Relaxed crystal structures

H2SeO4 (P212121), relaxed in r2SCAN+D4:
{"group": "P2_12_12_1", "cell": {"a": 4.583, "b": 8.115, "c": 8.314}, "sites": [["H", "4a", 0.1959, 0.225, 0.2038], ["H", "4a", 0.2449, 0.5429, -0.0018], ["Se", "4a", 0.1877, 0.9597, 0.1196], ["O", "4a", 0.0336, 0.8748, 0.2726], ["O", "4a", 0.0497, 0.1411, 0.5359], ["O", "4a", 0.0674, 0.5198, 0.5174], ["O", "4a", 0.1544, 0.8581, 0.6694]]}

SeOBr2 (P-1), relaxed in r2SCAN+D4:
{"group": "P-1", "cell": {"a": 8.95, "b": 4.455, "c": 6.214, "alpha": 70.31, "beta": 87.11, "gamma": 90.4}, "sites": [["Se", "2i", 0.166, 0.8357, 0.9305], ["O", "2i", 0.1397, 0.2044, 0.9099], ["Br", "2i", 0.4116, 0.8513, 0.7668], ["Br", "2i", 0.2122, 0.5701, 0.3239]]}

SeOBr2 (P-1), relaxed in PBE+D3:
{"group": "P-1", "cell": {"a": 9.117, "b": 4.427, "c": 6.201, "alpha": 71.32, "beta": 84.75, "gamma": 87.95}, "sites": [["Se", "2i", 0.1697, 0.838, 0.9408], ["O", "2i", 0.1336, 0.2142, 0.9156], ["Br", "2i", 0.4157, 0.855, 0.7678], ["Br", "2i", 0.2143, 0.5885, 0.3353]]}

Se4O8 (I-4), relaxed in r2SCAN+D4:
{"group": "I-4", "cell": {"a": 10.458, "c": 4.515}, "sites": [["Se", "8g", 0.1943, 0.898, -0.0218], ["O", "8g", 0.1424, 0.0455, 0.1775], ["O", "8g", 0.2075, 0.8172, 0.2815]]}

SeOCl2 (P21), relaxed in r2SCAN+D4:
{"group": "P2_1", "cell": {"a": 5.353, "b": 4.396, "c": 9.273, "beta": 107.23}, "sites": [["Se", "2a", 0.1103, 0.978, 0.1836], ["O", "2a", 0.0617, 0.3114, 0.108], ["Cl", "2a", 0.2115, 0.0895, 0.4255], ["Cl", "2a", 0.5131, 0.8472, 0.1792]]}

SeOBr2 (P21), relaxed in r2SCAN+D4:
{"group": "P2_1", "cell": {"a": 5.496, "b": 4.35, "c": 9.94, "beta": 106.47}, "sites": [["Se", "2a", 0.1115, 0.978, 0.1788], ["O", "2a", 0.0637, 0.3008, 0.0953], ["Br", "2a", 0.2024, 0.1479, 0.4147], ["Br", "2a", 0.5339, 0.8112, 0.1811]]}

SeOBr2 (P21/c), relaxed in r2SCAN+D4:
{"group": "P2_1/c", "cell": {"a": 5.472, "b": 4.34, "c": 20.035, "beta": 105.75}, "sites": [["Se", "4e", 0.1114, 0.6009, 0.8387], ["O", "4e", 0.0634, 0.924, 0.7972], ["Br", "4e", 0.2022, 0.7717, 0.9555], ["Br", "4e", 0.5337, 0.4336, 0.8385]]}

SeOBr2 (Pmn21), relaxed in r2SCAN+D4:
{"group": "Pmn2_1", "cell": {"a": 12.036, "b": 4.404, "c": 4.151}, "sites": [["Se", "2a", 0, 0.3207, 0], ["O", "2a", 0, 0.6828, 0.9563], ["Br", "4b", 0.1537, 0.2235, 0.369]]}
